Relaxed structures: amorphous SiO2/HfO2 with an oxide layer of 75% Ge and 25% W

Each slab has the added oxide between SiO2 below and HfO2 above. Learned potentials melted, quenched and relaxed it. DFT then relaxed only its middle, for up to 12 steps.

A slab (Ge6Hf24O114Si24W2), relaxed in r2SCAN:
170
Lattice="10.5 0 0 0 10.5 0 0 0 30" pbc="T T F"
O 3.967 4.629 5.36
O 3.258 1.998 5.595
O 1.226 3.705 5.652
O 4.621 7.228 5.693
Si 2.859 3.557 5.955
O 6.643 5.344 6.023
Si 5.016 5.669 6.107
O 9.648 1.973 6.424
O 9.304 4.615 6.403
O 6.356 9.007 6.358
O 3.869 9.921 6.412
O 8.404 7.239 6.461
Si 10.417 3.417 6.634
Si 4.815 8.59 6.627
O 8.76 9.915 6.585
Si 3.644 0.997 6.842
Si 8.084 5.656 6.788
Si 7.81 8.662 6.99
Si 8.967 0.831 7.372
O 5.014 1.647 7.431
O 2.965 3.715 7.567
O 4.716 5.544 7.685
O 7.546 1.38 7.931
O 2.458 1.23 7.984
O 0.539 3.223 8.153
O 4.599 8.04 8.157
O 2.336 6.853 8.341
O 8.011 5.58 8.417
Si 2.073 2.758 8.519
Si 6.07 1.26 8.578
Si 3.93 6.607 8.583
O 7.625 8.585 8.623
O 9.85 0.458 8.667
O 5.637 10.237 8.946
O 10.43 6.488 9.141
O 0.984 8.976 9.232
Si 1.225 7.387 9.435
Si 9.07 5.783 9.606
Si 6.56 9.165 9.729
O 5.938 2.248 9.817
Si 0.098 10.185 9.916
O 2.598 3.098 9.974
O 4.318 6.135 10.09
O 9.446 4.387 10.332
O 5.671 8.169 10.602
O 0.828 0.934 10.686
O 8.308 6.718 10.664
O 7.24 10.017 10.925
O 1.601 7.201 10.999
O 9.855 9.393 11.175
Si 5.047 6.902 11.341
Si 6.021 2.617 11.376
Si 3.069 3.493 11.46
O 7.429 3.342 11.627
O 4.668 3.448 11.699
Si 8.948 3.853 11.779
O 2.529 4.936 11.841
Si 0.823 1.722 12.128
O 6.256 6.188 12.171
Si 2.366 6.475 12.224
Si 7.868 6.457 12.191
O 6.053 1.344 12.344
O 10.038 2.752 12.251
O 2.245 2.459 12.374
O 3.825 7.202 12.363
Si 6.793 10.419 12.452
Si 9.286 9.156 12.681
O 8.728 5.174 12.753
O 8.279 7.844 12.904
O 8.292 10.391 13.13
O 0.831 0.668 13.319
O 5.726 9.559 13.319
O 1.516 6.53 13.601
O 10.29 8.851 13.923
Hf 1.453 10.252 14.926
O 3.8 6.145 14.972
O 6.48 1.139 15.182
Ge 2.156 6.748 15.222
O 3.569 0.585 15.276
Hf 5.398 9.862 15.26
O 2.121 8.477 15.455
O 6.668 6.004 15.568
O 7.175 9.052 15.572
Hf 9.004 8.708 15.652
O 10.131 10.418 15.803
O 9.115 6.719 15.986
Ge 5.069 6.444 16.105
O 7.368 3.55 16.266
O 4.838 8.181 16.532
Ge 3.191 1.809 16.625
O 2.339 3.381 16.586
O 1.436 5.993 16.614
O 1.672 0.802 16.718
O 4.842 2.69 16.666
W 8.161 5.328 16.65
W 6.718 1.917 16.766
O 9.689 4.43 17.027
O 5.512 0.11 17.338
O 8.234 1.186 17.359
O 4.854 5.471 17.51
Hf 10.391 0.426 17.719
O 9.139 9.095 17.694
Hf 1.137 4.37 17.766
O 7.585 5.74 18.244
O 0.247 2.37 18.333
O 3.385 1.99 18.516
Hf 4.539 3.827 18.485
Hf 4.965 9.061 18.48
O 6.342 2.605 18.696
O 3.111 7.541 18.724
O 1.146 9.628 18.736
O 6.649 8.079 18.875
O 0.018 6.889 19.086
O 2.772 4.706 19.165
Ge 1.435 8.02 19.179
Hf 8.253 9.337 19.436
O 9.523 0.43 19.682
O 6.676 0.04 19.832
O 3.793 9.937 19.811
O 0.221 4.396 19.911
O 5.238 5.067 20.072
Hf 10.163 2.325 20.198
Hf 6.782 6.432 20.215
Hf 3.266 1.177 20.314
Ge 6.659 1.728 20.257
Hf 3.502 6.271 20.328
Ge 9.979 5.883 20.492
O 8.376 5.316 20.721
O 1.532 2.111 20.84
O 4.985 2.23 20.782
O 8.178 2.494 20.773
O 1.726 7.471 20.849
O 5.013 7.533 20.785
O 8.438 7.886 20.789
O 3.222 1.155 22.443
O 6.719 1.157 22.441
O 10.217 1.155 22.438
O 3.221 6.405 22.441
O 6.715 6.406 22.443
O 10.22 6.404 22.438
O 3.223 3.682 22.634
O 6.716 3.683 22.635
O 10.221 3.68 22.633
O 3.222 8.932 22.634
O 6.718 8.934 22.633
O 10.22 8.932 22.633
Hf 1.472 2.567 22.921
Hf 4.969 2.565 22.925
Hf 8.469 2.567 22.923
Hf 1.47 7.818 22.92
Hf 4.97 7.815 22.924
Hf 8.469 7.818 22.922
Hf 3.222 5.152 24.025
Hf 6.719 5.151 24.027
Hf 10.221 5.152 24.022
Hf 3.222 10.401 24.025
Hf 6.721 10.403 24.025
Hf 10.221 10.405 24.022
O 1.466 1.198 24.395
O 4.974 1.196 24.401
O 8.472 1.196 24.398
O 1.473 4.004 24.448
O 8.469 4.002 24.449
O 1.467 6.446 24.391
O 4.97 6.445 24.399
O 8.472 6.443 24.392
O 1.472 9.256 24.446
O 8.469 9.254 24.448
O 4.968 4.002 24.456
O 4.971 9.253 24.452

A slab (Ge6Hf24O114Si24W2), relaxed in r2SCAN:
170
Lattice="10.5 0 0 0 10.5 0 0 0 30" pbc="T T F"
O 2.502 4.258 5.312
O 5.231 5.897 5.535
O 10.445 3.09 5.731
Si 3.899 4.96 5.962
O 7.493 2.953 6.156
O 7.966 6.501 6.191
Si 1.437 3.488 6.326
O 4.702 3.563 6.29
Si 9.06 3.06 6.671
Si 6.396 6.218 6.679
O 0.376 6.528 6.704
O 3.147 6.063 6.935
O 2.119 2.193 6.99
Si 6.14 3.351 7.039
Si 9.309 6.097 7.074
O 9.16 4.525 7.316
O 5.918 7.503 7.534
O 6.425 4.864 7.616
Si 1.668 5.991 7.625
O 9.197 1.808 7.705
O 1.319 4.409 7.685
O 5.834 2.175 8.108
O 5.696 10.062 8.273
O 3.481 0.656 8.354
Si 2.323 1.757 8.542
O 9.209 6.753 8.523
Si 6.169 8.598 8.694
Si 5.029 0.92 8.773
O 7.749 8.847 8.885
O 0.892 1.212 9.064
O 1.892 6.64 9.105
Si 9.854 1.72 9.187
O 2.739 2.914 9.625
Si 8.905 7.906 9.562
O 10.424 8.404 9.843
O 9.664 3.172 9.873
O 5.438 8.004 10.002
O 9.137 0.637 10.155
O 5.285 1.084 10.348
Si 1.273 7.617 10.297
O 8.447 7.293 10.97
O 2.035 8.884 11.008
Si 2.529 3.246 11.217
Si 5.41 7.26 11.432
Si 9.833 3.45 11.468
O 6.364 5.917 11.471
O 1.26 6.542 11.55
O 0.964 3.334 11.662
O 3.11 4.666 11.676
Si 9.238 0.584 11.785
Si 5.059 1.614 11.837
O 8.968 4.804 11.778
O 3.547 2.198 11.938
Si 7.947 6.089 11.929
O 3.882 7.009 11.867
O 6.117 2.788 12.247
O 0.039 10.227 12.217
O 9.285 2.143 12.289
Si 2.648 6.073 12.271
O 7.921 10.356 12.317
Si 1.481 9.524 12.414
O 5.946 8.272 12.552
O 2.578 0.105 12.871
O 5.252 0.389 12.886
Ge 6.546 9.769 13.173
O 7.918 6.682 13.419
O 1.432 8.424 13.609
Si 6.215 3.393 13.752
O 2.463 6.075 13.953
O 7.637 4.116 14.134
O 4.979 4.382 14.058
O 2.364 2.938 14.191
Ge 2.513 1.115 14.267
O 10.323 4.054 14.614
O 7.056 9.136 14.725
O 0.833 1.028 14.837
O 6.2 2.082 14.751
Ge 7.101 7.359 14.823
Si 1.859 7.46 14.839
Hf 3.388 4.38 15.262
Ge 0.675 2.671 15.413
O 3.613 0.804 15.53
O 5.53 6.897 15.574
W 8.745 4.009 15.696
O 3.103 8.047 15.712
O 0.621 7.11 15.761
O 8.225 6.621 15.906
O 9.477 2.383 16.138
Si 5.998 2.404 16.328
O 4.591 3.246 16.419
O 1.887 3.243 16.623
O 7.241 3.414 16.631
O 3.006 5.617 16.83
W 4.458 7.561 17.026
O 9.464 4.876 17.096
Hf 9.677 7.186 17.175
O 5.715 1.204 17.346
O 5.542 8.949 17.306
Hf 3.463 1.617 17.385
O 9.212 9.065 17.514
O 1.866 0.573 17.812
O 4.908 6.475 18.359
Hf 2.091 4.769 18.485
O 3.361 8.368 18.511
O 0.44 6.107 18.629
O 8.338 6.534 18.683
O 3.395 3.18 18.795
Hf 5.987 10.184 19.021
O 0.474 3.527 19.065
O 0.573 8.639 19.082
O 4.106 0.617 19.202
O 7.504 3.809 19.216
Hf 9.257 4.702 19.247
Ge 9.374 9.494 19.247
Hf 2.214 9.854 19.298
O 7.591 9.023 19.459
O 9.951 0.578 19.71
O 7.012 1.062 19.939
O 2.515 6.004 20.065
Hf 4.192 7.273 20.337
Hf 0.475 2.089 20.51
Hf 3.758 2.221 20.548
Ge 7.309 2.659 20.526
Hf 0.685 7.151 20.495
Hf 7.683 7.178 20.456
O 5.262 9.022 20.577
O 2.111 0.863 20.687
O 5.902 6.393 20.74
O 9.405 5.923 20.868
O 9.439 8.524 20.905
O 5.631 3.134 21.001
O 9.127 3.113 20.954
O 2.181 3.363 21.043
O 2.288 8.477 20.988
O 0.473 2.195 22.611
O 3.971 2.195 22.612
O 7.473 2.197 22.611
O 0.474 7.445 22.613
O 3.972 7.445 22.614
O 7.476 7.446 22.613
O 0.479 4.722 22.808
O 3.978 4.721 22.808
O 7.478 4.723 22.805
O 0.477 9.971 22.807
O 3.977 9.97 22.808
O 7.477 9.972 22.805
Hf 2.227 3.606 23.097
Hf 5.728 3.608 23.095
Hf 9.228 3.608 23.095
Hf 2.226 8.857 23.099
Hf 5.727 8.858 23.097
Hf 9.227 8.858 23.098
Hf 0.477 0.944 24.195
Hf 3.978 0.944 24.196
Hf 7.478 0.944 24.194
Hf 0.479 6.193 24.198
Hf 3.979 6.191 24.198
Hf 7.479 6.193 24.197
O 2.224 2.236 24.57
O 5.725 2.238 24.567
O 9.225 2.238 24.567
O 2.23 5.045 24.623
O 5.73 5.046 24.621
O 9.229 5.046 24.621
O 2.224 7.486 24.573
O 5.725 7.487 24.569
O 9.227 7.487 24.571
O 2.228 10.295 24.622
O 5.729 10.296 24.62
O 9.227 10.296 24.621

A slab (Ge6Hf24O114Si24W2), relaxed in r2SCAN:
170
Lattice="10.5 0 0 0 10.5 0 0 0 30" pbc="T T F"
O 4.016 4.548 5.482
O 1.372 5.433 5.601
O 9.2 5.596 5.554
O 5.059 8.904 5.562
O 6.581 5.103 5.688
O 3.246 7.139 5.661
O 7.426 7.683 5.727
O 5.934 2.507 5.846
O 7.062 10.428 5.8
O 8.515 2.015 5.949
O 2.529 9.743 5.94
O 0.161 3.307 6.122
Si 2.9 5.617 6.069
Si 7.759 6.128 6.136
Si 5.436 4.038 6.153
Si 3.629 8.592 6.233
Si 6.535 8.962 6.229
O 0.315 0.647 6.252
Si 0.003 4.905 6.275
Si 7.073 1.446 6.379
Si 9.963 1.967 6.652
Si 1.467 10.311 7.025
O 2.956 5.472 7.694
O 7.894 6.068 7.747
O 0.84 8.974 7.743
O 5.168 4.098 7.768
O 10.377 5.223 7.874
O 3.792 8.636 7.869
O 6.391 8.9 7.868
O 7.075 1.338 7.998
O 2.117 0.875 8.098
O 5.305 6.587 8.228
O 9.82 1.981 8.271
Si 4.356 5.309 8.493
O 4.625 1.343 8.577
Si 5.158 8.145 8.61
Si 9.157 5.873 8.727
Si 5.942 2.056 8.86
Si 10.477 8.74 9.12
O 9.626 7.364 9.177
O 9.563 10.07 9.288
Si 9.994 1.109 9.627
Si 2.566 1.21 9.623
O 6.607 3.056 9.879
O 8.763 4.802 9.886
O 4.089 5.198 10.058
O 0.983 1.265 10.214
O 5.182 8.282 10.218
O 3.124 2.56 10.373
O 0.968 8.686 10.387
O 3.092 10.387 10.412
Si 7.521 4.151 10.703
O 9.022 1.615 10.812
O 6.549 5.391 10.964
Si 2.09 9.421 11.248
Si 5.013 5.229 11.407
Si 4.626 8.051 11.731
O 3.051 8.276 11.81
Si 3.266 3.117 11.892
O 7.869 3.445 12.109
O 4.722 3.812 12.109
Si 9.135 2.432 12.205
O 10.374 3.457 12.184
O 2.24 4.316 12.249
O 4.76 6.54 12.285
O 1.416 10.211 12.509
O 5.395 9.034 12.751
O 3.125 1.943 12.992
Si 0.876 4.302 13.121
O 9.203 1.395 13.446
O 0.486 5.875 13.443
O 6.281 1.177 13.64
Ge 2.294 0.622 13.686
O 7.994 9.571 13.752
W 6.36 10.015 14.019
O 1.916 8.168 14.357
O 0.956 3.603 14.537
O 3.532 10.318 14.638
Ge 1.204 6.642 14.822
O 1.074 1.014 14.92
Ge 9.788 0.83 14.972
O 2.583 5.956 15.626
Ge 2.966 8.917 15.56
O 6.181 9.841 15.863
O 9.56 9.865 15.926
O 9.452 2.186 16.067
O 0.083 7.098 16.152
O 4.344 8.101 16.174
O 3.139 3.453 16.264
Hf 1.219 2.846 16.365
O 7.63 4.328 16.595
O 6.846 7.433 16.829
Ge 0.154 8.792 16.796
O 1.809 9.341 16.8
Si 5.752 8.617 16.893
O 4.935 5.473 17.132
Ge 8.245 2.887 17.232
O 0.922 4.594 17.24
W 3.243 5.056 17.174
O 1.094 1.466 17.749
O 7.101 1.715 17.909
Hf 6.97 5.771 17.917
Hf 0.329 6.086 18.392
O 2.435 6.575 18.37
O 10.333 8.191 18.418
O 5.467 9.11 18.377
O 9.248 2.872 18.705
O 3.219 4.032 18.698
O 8.936 5.608 18.712
O 3.636 1.369 18.956
O 6.215 4.085 19.118
O 8.169 9.607 19.231
Hf 5.326 2.113 19.343
Hf 1.746 0.934 19.487
Hf 8.31 1.079 19.557
O 6.283 6.731 19.57
O 2.272 9.532 19.565
O 10.214 0.325 20.114
O 0.717 5.033 20.092
Hf 2.815 7.785 20.136
O 6.341 0.613 20.182
Hf 6.349 8.867 20.202
Hf 9.762 8.899 20.416
Hf 9.266 4.184 20.47
Hf 2.596 4.174 20.585
O 3.871 5.748 20.719
O 1.391 2.489 20.842
Hf 5.873 5.105 20.815
O 4.535 3.094 20.944
O 0.917 7.69 20.923
O 8.193 2.484 20.997
O 4.546 8.265 20.983
O 7.872 5.24 21.129
O 8.058 8.049 21.07
O 2.742 3.938 22.63
O 6.244 3.939 22.63
O 9.743 3.938 22.629
O 2.741 9.19 22.642
O 6.244 9.189 22.64
O 9.741 9.19 22.645
O 2.743 1.409 22.829
O 6.24 1.41 22.83
O 9.741 1.411 22.831
O 2.742 6.664 22.834
O 6.241 6.663 22.833
O 9.742 6.663 22.834
Hf 0.992 2.524 23.111
Hf 4.492 2.523 23.113
Hf 7.99 2.525 23.112
Hf 0.992 7.777 23.126
Hf 4.493 7.776 23.124
Hf 7.992 7.777 23.125
Hf 2.741 5.185 24.216
Hf 6.241 5.186 24.216
Hf 9.741 5.184 24.216
Hf 2.742 10.441 24.224
Hf 6.241 10.438 24.223
Hf 9.74 10.442 24.225
O 0.992 1.086 24.641
O 4.49 1.084 24.644
O 7.989 1.086 24.642
O 0.991 3.89 24.586
O 4.493 3.889 24.587
O 7.994 3.891 24.586
O 0.992 6.33 24.645
O 4.49 6.33 24.646
O 7.989 6.33 24.645
O 0.993 9.144 24.601
O 4.496 9.142 24.598
O 7.99 9.143 24.6

A slab (Ge6Hf24O114Si24W2), relaxed in r2SCAN:
170
Lattice="10.5 0 0 0 10.5 0 0 0 30" pbc="T T F"
O 4.233 2.712 5.429
O 6.726 3.791 5.359
O 1.91 1.123 5.818
O 9.252 4.657 5.855
Si 5.255 3.833 6.044
O 4.84 5.424 6.023
O 0.233 6.815 6.172
O 0.331 9.541 6.194
Si 3.357 1.663 6.345
Si 7.985 3.82 6.387
O 4.16 0.255 6.573
O 8.543 8.26 6.647
O 8.288 2.269 6.705
Si 10.364 5.351 6.81
Si 10.164 8.204 6.807
Si 1.011 0.326 6.92
O 1.026 4.237 6.953
O 6.202 9.382 7.047
O 4.175 7.852 7.179
Si 4.406 6.244 7.388
Si 4.647 9.438 7.426
O 10.489 1.35 7.625
O 2.946 2.609 7.626
O 5.408 3.419 7.641
Si 7.622 9.087 7.7
O 7.623 4.59 7.777
O 3.037 5.492 7.779
Si 8.918 1.454 7.943
Si 2.288 4.052 7.954
O 8.337 10.475 8.037
O 1.908 10.267 8.144
O 9.9 5.67 8.342
O 10.433 8.205 8.421
Si 6.268 4.406 8.63
O 5.475 5.844 8.597
O 4.267 9.809 8.967
O 7.386 8.302 9.086
O 8.599 2.178 9.341
Si 10.288 6.881 9.348
O 1.934 4.008 9.535
Si 2.75 10.104 9.53
O 6.699 3.869 10.082
O 1.14 6.488 10.113
O 2.711 0.956 10.432
O 9.102 7.001 10.446
O 2.176 8.94 10.539
Si 7.936 2.922 10.587
Si 7.868 8.054 10.584
Si 1.866 5.159 10.668
O 3.335 5.634 11.178
O 9.121 3.723 11.345
O 6.495 7.564 11.272
O 7.346 1.848 11.637
O 8.474 9.217 11.594
O 0.603 1.905 11.766
Si 2.095 1.252 11.911
O 1.01 4.548 11.897
Si 10.466 3.349 12.174
Si 1.851 8.767 12.153
O 0.357 8.25 12.576
O 2.978 2.373 12.661
Si 3.658 6.205 12.679
O 2.047 10.309 12.7
O 5.386 3.492 12.778
O 2.862 7.636 12.799
Si 6.404 7.451 12.884
Ge 9.179 8.457 13.045
Ge 6.552 2.234 13.133
O 5.216 6.382 13.095
O 7.974 7.137 13.312
O 5.64 0.826 13.532
Si 3.903 3.432 13.454
O 3.252 4.916 13.607
O 5.894 8.776 13.65
O 10.119 3.283 13.756
O 7.674 2.663 14.389
Si 5.607 10.084 14.547
O 9.144 9.209 14.621
O 4.155 2.812 14.916
O 4.157 10.066 15.286
W 9.236 3.159 15.412
O 6.742 10.196 15.692
O 1.823 1.276 15.909
Ge 7.988 9.004 15.965
O 8.343 4.543 16.115
O 7.234 7.414 16.093
O 0.344 3.721 16.175
O 1.521 6.152 16.163
O 1.692 9.092 16.194
O 9.188 1.667 16.382
W 2.825 0.056 16.521
Ge 4.421 3.183 16.558
O 5.621 4.364 17.087
Ge 1.977 7.571 17.063
O 4.269 1.562 17.24
O 3.127 4.168 17.236
Ge 1.428 4.673 17.155
Hf 7.205 5.847 17.233
O 3.648 7.724 17.477
O 8.727 9.375 17.485
O 2.748 10.436 18.335
Hf 9.465 1.254 18.466
O 8.516 6.447 18.533
O 0.908 7.457 18.469
O 0.668 2.153 18.653
O 8.459 2.883 18.828
O 1.08 4.878 18.815
O 5.889 6.332 18.831
Hf 9.553 8.225 19.036
O 5.706 2.782 19.137
O 5.264 9.817 19.144
O 10.482 10.002 19.119
Hf 4.596 4.563 19.206
Hf 4.278 1.254 19.417
Hf 4.302 7.952 19.39
O 3.266 3.169 19.735
O 3.356 6.062 19.799
O 8.04 0.732 20.02
Hf 1.37 2.832 20.386
Hf 7.266 2.785 20.399
Hf 1.443 6.332 20.351
O 8.025 8.246 20.352
O 2.708 8.421 20.387
Hf 1.437 10.016 20.517
Hf 7.132 6.275 20.578
Hf 6.733 9.841 20.567
O 2.76 0.983 20.68
O 8.072 4.619 20.736
O 5.542 4.76 20.938
O 0.175 7.957 20.87
O 5.607 1.088 21.013
O 5.583 7.981 21.001
O 0.236 1.196 21.056
O 0.597 4.62 21.081
O 1.498 2.858 22.633
O 6.748 2.861 22.632
O 1.495 6.348 22.634
O 6.747 6.351 22.634
O 1.494 9.849 22.63
O 6.743 9.854 22.629
O 4.22 2.851 22.833
O 9.469 2.852 22.827
O 4.218 6.349 22.834
O 9.468 6.351 22.83
O 4.215 9.847 22.827
O 9.467 9.852 22.821
Hf 0.081 1.102 23.113
Hf 5.329 1.099 23.114
Hf 0.084 4.602 23.117
Hf 5.335 4.601 23.12
Hf 0.081 8.101 23.113
Hf 5.329 8.099 23.116
Hf 2.745 2.848 24.22
Hf 7.996 2.85 24.217
Hf 2.744 6.346 24.222
Hf 7.996 6.351 24.219
Hf 2.743 9.845 24.217
Hf 7.995 9.851 24.213
O 1.447 1.103 24.587
O 3.888 1.093 24.64
O 6.699 1.105 24.586
O 9.14 1.099 24.638
O 1.451 4.601 24.595
O 3.893 4.597 24.646
O 6.702 4.604 24.596
O 9.143 4.599 24.64
O 1.447 8.098 24.589
O 3.889 8.098 24.644
O 6.699 8.105 24.587
O 9.14 8.104 24.639

A slab (Ge6Hf24O114Si24W2), relaxed in r2SCAN:
170
Lattice="10.5 0 0 0 10.5 0 0 0 30" pbc="T T F"
O 2.177 1.953 5.214
O 4.917 3.121 5.476
O 10.025 1.533 5.632
O 7.594 2.522 5.728
O 1.139 9.95 5.734
O 7.888 10.375 5.861
Si 1.027 1.058 5.992
Si 3.613 2.255 5.987
O 4.228 0.771 6.161
Si 8.544 1.323 6.277
Si 6.32 3.353 6.313
O 6.665 4.953 6.32
O 7.317 7.693 6.258
O 0.892 7.412 6.473
O 9.104 5.886 6.593
O 3.289 8.769 6.612
O 0.946 4.78 6.815
Si 1.653 8.799 6.781
Si 7.544 6.204 6.901
Si 7.343 9.203 6.861
Si 0.102 6.146 7.122
Si 4.272 9.977 7.13
O 3.107 3.1 7.287
O 5.803 9.532 7.253
O 1.308 1.248 7.598
O 6.145 2.661 7.791
Si 2.081 4.221 7.822
O 8.712 1.345 7.921
O 8.376 9.32 8.141
O 3.034 5.487 8.178
O 1.35 9.315 8.323
O 3.615 0.023 8.515
O 7.179 6.339 8.479
Si 2.012 0.276 8.709
O 10.498 6.438 8.702
Si 8.544 0.18 9.045
O 5.176 4.582 9.14
O 1.268 4.082 9.239
Si 5.831 3.157 9.292
Si 4.015 5.609 9.48
O 7.064 0.565 9.638
O 4.871 6.969 9.591
Si 6.489 6.958 9.825
O 4.724 2.205 9.945
Si 0.473 5.377 9.914
O 6.656 8.555 9.932
O 1.785 0.727 10.203
O 9.494 10.37 10.296
O 7.026 3.402 10.379
Si 6.371 9.957 10.594
O 1.248 6.55 10.711
O 10.087 4.516 11.015
O 3.42 5.371 10.987
O 4.885 10.375 10.992
O 7.115 6.384 11.253
Si 4.705 1.457 11.357
O 8.997 8.083 11.672
Si 8.959 9.681 11.67
Si 1.922 1.106 11.764
Si 2.424 6.4 11.8
Si 7.21 2.939 11.914
O 7.342 10.011 11.919
O 0.792 2.204 11.996
O 8.73 2.451 12.001
O 3.345 1.823 12.084
Si 10.12 3.289 12.135
O 3.218 7.785 12.087
O 6.003 1.891 12.237
Si 7.997 7.075 12.501
O 1.978 10.274 12.675
O 9.79 10.299 12.871
O 1.667 5.915 13.125
O 7.033 3.935 13.221
Ge 3.058 9.038 13.305
O 9.002 6.258 13.455
O 6.895 7.86 13.494
O 10.263 3.873 13.616
O 4.683 9.694 13.556
Ge 6.277 9.43 13.991
O 7.445 0.143 14.437
Hf 0.2 5.584 14.385
O 4.748 4.244 14.488
Ge 9.183 10.373 14.493
O 2.316 8.447 14.746
W 6.437 3.402 14.944
O 10.058 1.221 15.111
O 9.54 8.897 15.26
O 5.524 1.869 15.469
O 8.012 2.627 15.473
Ge 3.723 4.986 15.706
O 2.018 5.394 15.688
O 5.597 9.459 15.818
O 4.263 6.645 15.942
O 10.432 6.576 16.191
O 6.674 4.57 16.27
O 0.114 3.652 16.421
O 7.627 7.441 16.508
Hf 2.158 7.631 16.543
Ge 5.738 0.586 16.696
W 9.595 2.206 16.682
Ge 9.358 7.932 16.75
Hf 5.735 7.625 16.941
O 3.988 3.98 17.07
O 0.731 8.771 17.376
O 7.267 0.36 17.503
O 3.537 8.591 17.616
O 4.32 0.926 17.737
O 10.474 1.043 17.697
O 8.552 2.933 17.996
Hf 0.69 4.776 18.074
O 2.013 6.253 18.179
O 5.897 6.095 18.332
Hf 7.204 4.444 18.373
O 9.198 5.603 18.399
O 9.035 8.54 18.453
Hf 3.858 3.002 18.724
O 1.865 3.353 18.681
O 5.844 8.642 18.679
O 5.836 3.238 18.951
Hf 0.349 9.843 19.104
Hf 4.024 9.806 19.229
Hf 7.452 9.843 19.352
O 2.182 0.205 19.465
O 9.181 0.357 19.706
O 5.708 0.378 19.771
Hf 9.295 6.721 20.039
Hf 2.317 6.616 20.131
O 0.561 7.851 20.073
O 3.785 4.971 20.177
O 0.485 5.177 20.178
Hf 5.8 6.852 20.16
O 3.93 7.814 20.24
O 7.412 5.17 20.268
O 7.55 7.827 20.399
O 3.892 2.343 20.882
O 0.429 2.363 21.116
O 7.466 2.374 21.144
O 0.484 10.331 21.358
O 3.861 10.336 21.366
O 7.439 10.378 21.411
Hf 2.126 1.273 21.503
Hf 5.725 1.371 21.551
Hf 9.2 1.358 21.57
O 5.669 5.802 21.944
O 9.181 5.798 21.949
O 2.167 5.803 21.95
Hf 0.439 4.265 22.148
Hf 3.939 4.268 22.147
Hf 7.444 4.266 22.146
O 2.188 3.279 22.645
O 5.689 3.282 22.644
O 2.172 8.373 22.627
O 5.678 8.374 22.615
O 9.172 8.369 22.629
O 9.188 3.275 22.654
Hf 0.418 9.472 23.174
Hf 3.919 9.474 23.164
Hf 7.42 9.473 23.175
O 2.178 0.309 23.329
O 5.676 0.309 23.331
O 9.179 0.305 23.347
Hf 2.175 6.705 23.755
Hf 5.676 6.71 23.75
Hf 9.178 6.702 23.757
O 0.429 5.451 23.894
O 3.928 5.455 23.887
O 7.429 5.457 23.885
O 0.424 7.891 24.475
O 3.931 7.896 24.467
O 7.418 7.894 24.475
